Relaxed crystal structures

SrCaP2 (P-62m), relaxed in HSE06:
{"group": "P-62m", "cell": {"a": 7.823, "c": 5.931}, "sites": [["Sr", "3f", 0.3608, 0, 0], ["Ca", "3g", 0.6919, 0, 0.5], ["P", "2e", 0, 0, 0.1934], ["P", "4h", "1/3", "2/3", 0.3094]]}
